Relaxed surfaces of Bi4O4Se3 (Amm2)

Miller indices refer to the conventional cell with roughly a = 8.4 Å, b = 4.0 Å, c = 13.3 Å. A slab's termination, or an adsorbate's site, needn't be the most stable one. Unless it was free, the lattice is the bulk crystal's, which may come from another functional.

A (100) slab (8 Bi, 8 O and 6 Se atoms), relaxed in r2SCAN with the first 6 atoms held:
22
Lattice="3.9226 0 0 0 13.2821 0 0 0 22.8391" pbc="T T F"
Bi 0 0.017 11.42
O 1.961 1.112 11.42
Se 0 3.96 11.42
Bi 1.961 6.658 11.42
O 0 7.753 11.42
Se 1.961 10.601 11.42
O 1.961 1.242 7.304
Bi 0 13.158 7.354
Se 1.961 11.269 8.198
Bi 1.961 2.296 9.124
Se 0 4.535 9.059
O 0 0.891 9.312
O 1.961 7.903 9.599
Bi 0 9.06 9.64
O 0 1.262 13.24
Bi 1.961 2.419 13.199
O 1.961 7.532 13.527
Bi 0 8.937 13.715
Se 1.961 11.176 13.78
Se 0 4.628 14.641
Bi 1.961 6.517 15.485
O 0 7.883 15.535

A (100) slab with H added as an adsorbate (16 Bi, 1 H, 16 O and 12 Se atoms), relaxed in r2SCAN with the first 28 atoms held:
45
Lattice="7.8453 0 0 0 13.2821 0 0 0 22.8391" pbc="T T F"
O 1.961 1.242 6.054
O 5.884 1.242 6.054
Bi 0 13.158 6.104
Bi 3.923 13.158 6.104
Se 1.961 11.269 6.948
Se 5.884 11.269 6.948
Se 0 4.535 7.809
Se 3.923 4.535 7.809
Bi 1.961 2.296 7.874
Bi 5.884 2.296 7.874
O 0 0.891 8.062
O 3.923 0.891 8.062
O 1.961 7.903 8.349
O 5.884 7.903 8.349
Bi 0 9.06 8.39
Bi 3.923 9.06 8.39
Bi 0 0.017 10.17
Bi 3.923 0.017 10.17
O 1.961 1.112 10.17
O 5.884 1.112 10.17
Se 0 3.96 10.17
Se 3.923 3.96 10.17
Bi 1.961 6.658 10.17
Bi 5.884 6.658 10.17
O 0 7.753 10.17
O 3.923 7.753 10.17
Se 1.961 10.601 10.17
Se 5.884 10.601 10.17
Bi 1.953 2.419 11.931
Bi 5.893 2.418 11.931
O 0 1.273 11.989
O 3.923 1.274 11.984
O 1.928 7.573 12.309
O 5.919 7.57 12.309
Bi 0.001 9.112 12.31
Bi 3.925 9.013 12.421
Se 1.966 11.211 12.628
Se 5.885 11.212 12.63
Se 0.001 4.772 13.436
Se 3.922 4.674 13.604
Bi 2.051 6.559 14.24
Bi 5.794 6.559 14.24
O 3.926 7.955 14.269
O 7.844 8.324 14.412
H 0.009 9.025 15.074

A (100) slab with H added as an adsorbate (16 Bi, 1 H, 16 O and 12 Se atoms, net moment 1 μB), relaxed in r2SCAN with the first 28 atoms held:
45
Lattice="7.8453 0 0 0 13.2821 0 0 0 22.8391" pbc="T T F"
O 1.961 1.242 6.054
O 5.884 1.242 6.054
Bi 0 13.158 6.104
Bi 3.923 13.158 6.104
Se 1.961 11.269 6.948
Se 5.884 11.269 6.948
Se 0 4.535 7.809
Se 3.923 4.535 7.809
Bi 1.961 2.296 7.874
Bi 5.884 2.296 7.874
O 0 0.891 8.062
O 3.923 0.891 8.062
O 1.961 7.903 8.349
O 5.884 7.903 8.349
Bi 0 9.06 8.39
Bi 3.923 9.06 8.39
Bi 0 0.017 10.17
Bi 3.923 0.017 10.17
O 1.961 1.112 10.17
O 5.884 1.112 10.17
Se 0 3.96 10.17
Se 3.923 3.96 10.17
Bi 1.961 6.658 10.17
Bi 5.884 6.658 10.17
O 0 7.753 10.17
O 3.923 7.753 10.17
Se 1.961 10.601 10.17
Se 5.884 10.601 10.17
O 3.926 1.225 12.012
O 7.84 1.223 12.013
Bi 1.973 2.424 11.972
Bi 5.896 2.371 11.973
O 5.884 7.582 12.236
O 1.962 7.533 12.285
Bi 0.088 9.03 12.513
Bi 3.84 9.027 12.511
Se 5.887 11.214 12.5
Se 0.022 4.579 13.33
Se 3.897 4.573 13.335
Se 1.964 10.73 14.011
Bi 1.975 6.413 14.169
Bi 5.895 6.591 14.167
O 3.988 7.844 14.25
O 7.774 7.856 14.255
H 1.959 9.804 15.146

A (100) slab with H added as an adsorbate (16 Bi, 1 H, 16 O and 12 Se atoms), relaxed in r2SCAN with the first 28 atoms held:
45
Lattice="7.8453 0 0 0 13.2821 0 0 0 22.8391" pbc="T T F"
O 1.961 1.242 6.054
O 5.884 1.242 6.054
Bi 0 13.158 6.104
Bi 3.923 13.158 6.104
Se 1.961 11.269 6.948
Se 5.884 11.269 6.948
Se 0 4.535 7.809
Se 3.923 4.535 7.809
Bi 1.961 2.296 7.874
Bi 5.884 2.296 7.874
O 0 0.891 8.062
O 3.923 0.891 8.062
O 1.961 7.903 8.349
O 5.884 7.903 8.349
Bi 0 9.06 8.39
Bi 3.923 9.06 8.39
Bi 0 0.017 10.17
Bi 3.923 0.017 10.17
O 1.961 1.112 10.17
O 5.884 1.112 10.17
Se 0 3.96 10.17
Se 3.923 3.96 10.17
Bi 1.961 6.658 10.17
Bi 5.884 6.658 10.17
O 0 7.753 10.17
O 3.923 7.753 10.17
Se 1.961 10.601 10.17
Se 5.884 10.601 10.17
Bi 1.973 2.406 11.936
Bi 5.866 2.411 11.938
O 0.005 1.277 11.985
O 3.921 1.261 11.997
O 1.941 7.568 12.294
O 5.907 7.566 12.307
Bi 7.844 9.021 12.43
Bi 3.911 9.112 12.35
Se 1.966 11.222 12.604
Se 5.872 11.224 12.603
Se 3.937 4.799 13.521
Se 0.009 4.67 13.568
Bi 5.718 6.749 14.289
Bi 2 6.812 14.32
O 0.063 8.036 14.297
O 3.898 8.106 14.288
H 0.018 4.097 14.924

A (100) slab (16 Bi, 16 O and 12 Se atoms), relaxed in r2SCAN with the first 28 atoms held:
44
Lattice="7.8453 0 0 0 13.2821 0 0 0 22.8391" pbc="T T F"
O 1.961 1.242 6.054
O 5.884 1.242 6.054
Bi 0 13.158 6.104
Bi 3.923 13.158 6.104
Se 1.961 11.269 6.948
Se 5.884 11.269 6.948
Se 0 4.535 7.809
Se 3.923 4.535 7.809
Bi 1.961 2.296 7.874
Bi 5.884 2.296 7.874
O 0 0.891 8.062
O 3.923 0.891 8.062
O 1.961 7.903 8.349
O 5.884 7.903 8.349
Bi 0 9.06 8.39
Bi 3.923 9.06 8.39
Bi 0 0.017 10.17
Bi 3.923 0.017 10.17
O 1.961 1.112 10.17
O 5.884 1.112 10.17
Se 0 3.96 10.17
Se 3.923 3.96 10.17
Bi 1.961 6.658 10.17
Bi 5.884 6.658 10.17
O 0 7.753 10.17
O 3.923 7.753 10.17
Se 1.961 10.601 10.17
Se 5.884 10.601 10.17
Bi 1.962 2.421 11.948
Bi 5.884 2.417 11.946
O 3.924 1.262 11.992
O 7.843 1.259 11.992
O 1.963 7.536 12.276
O 5.884 7.533 12.273
Bi 0.002 8.938 12.464
Bi 3.926 8.938 12.467
Se 1.963 11.175 12.53
Se 5.885 11.177 12.529
Se 0.002 4.629 13.39
Se 3.919 4.629 13.388
Bi 1.971 6.51 14.229
Bi 5.895 6.518 14.234
O 3.927 7.88 14.284
O 7.837 7.882 14.283

A (100) slab (16 Bi, 16 O and 12 Se atoms), relaxed in HSE06+D4 with the first 28 atoms held:
44
Lattice="7.8453 0 0 0 13.2821 0 0 0 22.8391" pbc="T T F"
O 1.961 1.242 6.054
O 5.884 1.242 6.054
Bi 0 13.158 6.104
Bi 3.923 13.158 6.104
Se 1.961 11.269 6.948
Se 5.884 11.269 6.948
Se 0 4.535 7.809
Se 3.923 4.535 7.809
Bi 1.961 2.296 7.874
Bi 5.884 2.296 7.874
O 0 0.891 8.062
O 3.923 0.891 8.062
O 1.961 7.903 8.349
O 5.884 7.903 8.349
Bi 0 9.06 8.39
Bi 3.923 9.06 8.39
Bi 0 0.017 10.17
Bi 3.923 0.017 10.17
O 1.961 1.112 10.17
O 5.884 1.112 10.17
Se 0 3.96 10.17
Se 3.923 3.96 10.17
Bi 1.961 6.658 10.17
Bi 5.884 6.658 10.17
O 0 7.753 10.17
O 3.923 7.753 10.17
Se 1.961 10.601 10.17
Se 5.884 10.601 10.17
O 0 1.28 11.949
O 3.923 1.28 11.949
Bi 1.961 2.432 11.892
Bi 5.884 2.432 11.892
O 1.961 7.593 12.205
O 5.884 7.593 12.205
Bi 0 8.982 12.386
Bi 3.923 8.982 12.386
Se 1.961 11.204 12.494
Se 5.884 11.204 12.494
Se 0 4.706 13.26
Se 3.923 4.706 13.26
Bi 1.961 6.556 14.127
Bi 5.884 6.556 14.127
O 0 7.913 14.178
O 3.923 7.913 14.178

A (100) slab with H added as an adsorbate (16 Bi, 1 H, 16 O and 12 Se atoms, net moment 1 μB), relaxed in HSE06+D4 with the first 28 atoms held:
45
Lattice="7.8453 0 0 0 13.2821 0 0 0 22.8391" pbc="T T F"
O 1.961 1.242 6.054
O 5.884 1.242 6.054
Bi 0 13.158 6.104
Bi 3.923 13.158 6.104
Se 1.961 11.269 6.948
Se 5.884 11.269 6.948
Se 0 4.535 7.809
Se 3.923 4.535 7.809
Bi 1.961 2.296 7.874
Bi 5.884 2.296 7.874
O 0 0.891 8.062
O 3.923 0.891 8.062
O 1.961 7.903 8.349
O 5.884 7.903 8.349
Bi 0 9.06 8.39
Bi 3.923 9.06 8.39
Bi 0 0.017 10.17
Bi 3.923 0.017 10.17
O 1.961 1.112 10.17
O 5.884 1.112 10.17
Se 0 3.96 10.17
Se 3.923 3.96 10.17
Bi 1.961 6.658 10.17
Bi 5.884 6.658 10.17
O 0 7.753 10.17
O 3.923 7.753 10.17
Se 1.961 10.601 10.17
Se 5.884 10.601 10.17
O 3.923 1.285 11.945
Bi 1.953 2.421 11.887
Bi 5.892 2.422 11.886
O 0 1.286 11.951
O 1.93 7.636 12.237
O 5.912 7.632 12.238
Bi 7.844 9.15 12.229
Bi 3.922 9.047 12.334
Se 1.957 11.248 12.554
Se 5.883 11.242 12.556
Se 7.842 4.879 13.267
Se 3.918 4.76 13.439
Bi 2.049 6.601 14.133
Bi 5.787 6.6 14.136
O 3.921 7.984 14.16
O 0.005 8.358 14.318
H 7.841 9.045 14.99
